Relaxed structures from a DFT study of these cases:
- Ag in place of one Ru atom 0.2 Å below the Ru/Si-terminated CsCl-type RuSi(110) surface
- Ag in place of one Ru atom 2.2 Å below the Ru/Si-terminated CsCl-type RuSi(110) surface
- Ag in place of one Ru atom 4.2 Å below the Ru/Si-terminated CsCl-type RuSi(110) surface

They can include metastable forms, forms that only their symmetry keeps from distorting, and reference structures, such as a clean host or a free molecule. Many lattices were held, and may come from another functional. Learned potentials proposed many of the starting structures, and made any amorphous part.

A slab (36 Ru and 36 Si atoms), relaxed in rev-vdW-DF2 with the first 24 atoms held:
72
Lattice="8.7915 0 0 -2.9305 8.2887 0 0 0 23.9" pbc="T T F"
Ru 4.396 0 5.5
Si 1.954 0.691 5.5
Ru -0.488 1.381 5.5
Si 5.861 2.072 5.5
Ru 3.419 2.763 5.5
Si 0.977 3.454 5.5
Ru -1.465 4.144 5.5
Si 4.884 4.835 5.5
Ru 2.442 5.526 5.5
Si 0 6.216 5.5
Ru -2.442 6.907 5.5
Si 3.907 7.598 5.5
Si 0 0 7.572
Ru 6.349 0.691 7.572
Si 3.907 1.381 7.572
Ru 1.465 2.072 7.572
Si -0.977 2.763 7.572
Ru 5.373 3.454 7.572
Si 2.93 4.144 7.572
Ru 0.488 4.835 7.572
Si -1.954 5.526 7.572
Ru 4.396 6.216 7.572
Si 1.954 6.907 7.572
Ru -0.489 7.598 7.572
Ru 4.395 0.001 9.629
Si 1.953 0.691 9.645
Ru -0.489 1.382 9.629
Si 5.861 2.072 9.646
Ru 3.418 2.763 9.629
Si 0.977 3.454 9.645
Ru -1.466 4.145 9.629
Si 4.884 4.835 9.646
Ru 2.442 5.527 9.629
Si 0 6.217 9.646
Ru -2.443 6.908 9.629
Si 3.907 7.598 9.646
Si 0 0 11.726
Ru 6.349 0.692 11.698
Si 3.907 1.381 11.726
Ru 1.464 2.073 11.698
Si -0.977 2.763 11.726
Ru 5.372 3.455 11.697
Si 2.93 4.144 11.726
Ru 0.488 4.836 11.697
Si -1.954 5.526 11.726
Ru 4.395 6.218 11.698
Si 1.953 6.907 11.726
Ru -0.489 7.599 11.697
Ru 8.302 1.38 13.732
Ru 3.419 2.762 13.731
Ru -1.466 4.144 13.73
Ru 2.441 5.525 13.731
Ru -2.442 6.907 13.731
Ru 1.465 8.287 13.73
Si 1.953 0.691 13.834
Si 5.86 2.072 13.834
Si 0.976 3.453 13.834
Si 4.884 4.835 13.834
Si -0.001 6.216 13.834
Si 3.906 7.597 13.834
Ru 6.348 0.691 15.768
Ru 1.464 2.073 15.767
Ru 5.372 3.455 15.767
Ru 0.487 4.836 15.767
Ru 4.395 6.217 15.767
Ru -0.489 7.599 15.767
Si -0.001 0.001 15.938
Si 3.906 1.383 15.938
Si 7.814 2.763 15.938
Si 2.93 4.145 15.938
Si -1.954 5.527 15.938
Si 1.953 6.907 15.938

A slab (1 Ag, 35 Ru and 36 Si atoms), relaxed in rev-vdW-DF2 with the first 24 atoms held:
72
Lattice="8.7915 0 0 -2.9305 8.2887 0 0 0 23.9" pbc="T T F"
Ru 4.396 0 5.5
Si 1.954 0.691 5.5
Ru -0.488 1.381 5.5
Si 5.861 2.072 5.5
Ru 3.419 2.763 5.5
Si 0.977 3.454 5.5
Ru -1.465 4.144 5.5
Si 4.884 4.835 5.5
Ru 2.442 5.526 5.5
Si 0 6.216 5.5
Ru -2.442 6.907 5.5
Si 3.907 7.598 5.5
Si 0 0 7.572
Ru 6.349 0.691 7.572
Si 3.907 1.381 7.572
Ru 1.465 2.072 7.572
Si -0.977 2.763 7.572
Ru 5.373 3.454 7.572
Si 2.93 4.144 7.572
Ru 0.488 4.835 7.572
Si -1.954 5.526 7.572
Ru 4.396 6.216 7.572
Si 1.954 6.907 7.572
Ru -0.489 7.598 7.572
Ru 4.401 0.001 9.64
Si 1.953 0.696 9.641
Ru 8.295 1.378 9.629
Si 5.861 2.072 9.64
Ru 3.428 2.766 9.629
Si 0.977 3.449 9.641
Ru 7.321 4.143 9.64
Si 4.881 4.835 9.642
Ru 2.44 5.527 9.64
Si 0 6.216 9.633
Ru -2.44 6.906 9.639
Si 3.91 7.598 9.642
Si 0.008 0.012 11.734
Ru 6.365 0.698 11.719
Si 3.898 1.386 11.732
Ru 1.465 2.072 11.664
Si -0.968 2.758 11.733
Ru 5.357 3.446 11.718
Si 2.922 4.133 11.734
Ru 0.474 4.835 11.705
Si 6.834 5.527 11.723
Ru 4.396 6.217 11.715
Si 1.957 6.906 11.723
Ru -0.476 7.598 11.704
Ru 2.427 5.515 13.747
Ru -2.428 6.917 13.748
Ru 4.415 0.012 13.756
Si 1.973 0.649 13.808
Ru -0.395 1.418 13.759
Si 5.86 2.073 13.84
Ru 3.325 2.726 13.759
Si 0.957 3.496 13.808
Ru 7.305 4.131 13.757
Si 4.871 4.831 13.824
Si -0.001 6.217 13.83
Si 3.919 7.604 13.823
Ru 6.453 0.711 15.762
Ru 5.266 3.437 15.763
Ru 0.46 4.827 15.785
Ru 4.394 6.218 15.754
Ru -0.461 7.607 15.785
Si 4.047 1.27 15.946
Si 7.673 2.878 15.949
Si 2.909 4.284 15.959
Si 6.795 5.508 16.007
Si 1.994 6.928 16.007
Si 5.881 8.153 15.956
Ag 1.465 2.073 16.239

A slab (1 Ag, 35 Ru and 36 Si atoms), relaxed in rev-vdW-DF2 with the first 24 atoms held:
72
Lattice="8.7915 0 0 -2.9305 8.2887 0 0 0 23.9" pbc="T T F"
Ru 4.396 0 5.5
Si 1.954 0.691 5.5
Ru -0.488 1.381 5.5
Si 5.861 2.072 5.5
Ru 3.419 2.763 5.5
Si 0.977 3.454 5.5
Ru -1.465 4.144 5.5
Si 4.884 4.835 5.5
Ru 2.442 5.526 5.5
Si 0 6.216 5.5
Ru -2.442 6.907 5.5
Si 3.907 7.598 5.5
Si 0 0 7.572
Ru 6.349 0.691 7.572
Si 3.907 1.381 7.572
Ru 1.465 2.072 7.572
Si -0.977 2.763 7.572
Ru 5.373 3.454 7.572
Si 2.93 4.144 7.572
Ru 0.488 4.835 7.572
Si -1.954 5.526 7.572
Ru 4.396 6.216 7.572
Si 1.954 6.907 7.572
Ru -0.489 7.598 7.572
Ru 4.396 0 9.643
Si 1.959 0.692 9.645
Ru -0.48 1.375 9.629
Si 5.86 2.073 9.644
Ru 3.426 2.767 9.648
Si 0.978 3.456 9.645
Ru -1.465 4.144 9.637
Si 4.883 4.833 9.645
Ru 2.435 5.522 9.648
Si 0.001 6.216 9.644
Ru 6.341 6.914 9.629
Si 3.903 7.598 9.645
Si -0.952 2.703 11.642
Si 6.813 5.585 11.642
Ru 6.356 0.695 11.71
Si 3.917 1.38 11.733
Ru 1.474 2.077 11.719
Ru 5.411 3.467 11.736
Si 2.931 4.144 11.731
Ru 0.45 4.822 11.736
Ru 4.387 6.213 11.719
Si 1.944 6.909 11.733
Ru -0.495 7.594 11.711
Si 0 0 11.757
Ru 4.396 0 13.742
Ru -0.495 1.416 13.746
Ru 3.456 2.768 13.748
Ru 2.404 5.52 13.748
Ru 6.356 6.872 13.746
Ag -1.465 4.144 13.805
Si 1.953 0.689 13.854
Si 5.827 1.991 13.87
Si 1.077 3.423 13.864
Si 4.784 4.866 13.864
Si 0.034 6.297 13.87
Si 3.907 7.599 13.853
Ru 6.35 0.675 15.801
Ru 1.49 2.076 15.794
Ru 5.438 3.476 15.769
Ru 0.422 4.813 15.769
Ru 4.37 6.213 15.793
Ru -0.49 7.614 15.802
Si -0.001 0 16.004
Si 3.932 1.433 15.992
Si 2.93 4.144 15.982
Si 1.928 6.856 15.992
Si 7.87 2.594 16.182
Si -2.009 5.695 16.181

A slab (1 Ag, 35 Ru and 36 Si atoms), relaxed in rev-vdW-DF2 with the first 24 atoms held:
72
Lattice="8.7915 0 0 -2.9305 8.2887 0 0 0 23.9" pbc="T T F"
Ru 4.396 0 5.5
Si 1.954 0.691 5.5
Ru -0.488 1.381 5.5
Si 5.861 2.072 5.5
Ru 3.419 2.763 5.5
Si 0.977 3.454 5.5
Ru -1.465 4.144 5.5
Si 4.884 4.835 5.5
Ru 2.442 5.526 5.5
Si 0 6.216 5.5
Ru -2.442 6.907 5.5
Si 3.907 7.598 5.5
Si 0 0 7.572
Ru 6.349 0.691 7.572
Si 3.907 1.381 7.572
Ru 1.465 2.072 7.572
Si -0.977 2.763 7.572
Ru 5.373 3.454 7.572
Si 2.93 4.144 7.572
Ru 0.488 4.835 7.572
Si -1.954 5.526 7.572
Ru 4.396 6.216 7.572
Si 1.954 6.907 7.572
Ru -0.489 7.598 7.572
Si 1.929 0.754 9.563
Ru 8.296 1.379 9.65
Si 5.854 2.07 9.644
Ru 3.419 2.762 9.648
Ru -1.466 4.146 9.649
Si 4.891 4.838 9.644
Ru 2.449 5.529 9.65
Si 0.025 6.153 9.563
Si 3.907 7.598 9.643
Si 0.977 3.454 9.673
Ru -2.415 6.918 9.667
Ru 1.438 8.279 9.667
Ru 6.324 0.693 11.719
Ru 1.467 2.047 11.707
Ru 5.372 3.454 11.72
Ru 0.486 4.86 11.708
Ru 4.421 6.216 11.72
Ag -0.488 7.599 11.717
Si 8.686 0.036 11.755
Si 3.943 1.466 11.756
Si -0.968 2.768 11.753
Si 2.922 4.14 11.753
Si 6.802 5.442 11.756
Si 2.059 6.872 11.755
Ru -2.388 6.929 13.725
Ru 1.411 8.268 13.725
Ru -0.484 1.386 13.765
Ru 3.403 2.758 13.762
Ru -1.45 4.15 13.762
Ru 2.437 5.522 13.765
Si 5.851 2.066 13.875
Si 0.977 3.454 13.898
Si 4.894 4.841 13.875
Si 3.907 7.598 13.873
Si 1.93 0.752 13.983
Si 0.023 6.156 13.983
Ru 6.326 0.685 15.789
Ru 5.373 3.454 15.798
Ru 4.418 6.223 15.789
Ru -0.489 7.598 15.839
Ru 1.455 2.099 15.86
Ru 0.499 4.81 15.859
Si 8.78 0.02 16.009
Si 3.901 1.394 16.009
Si 7.795 2.748 16.041
Si 2.951 4.16 16.042
Si -1.948 5.514 16.009
Si 1.965 6.888 16.009
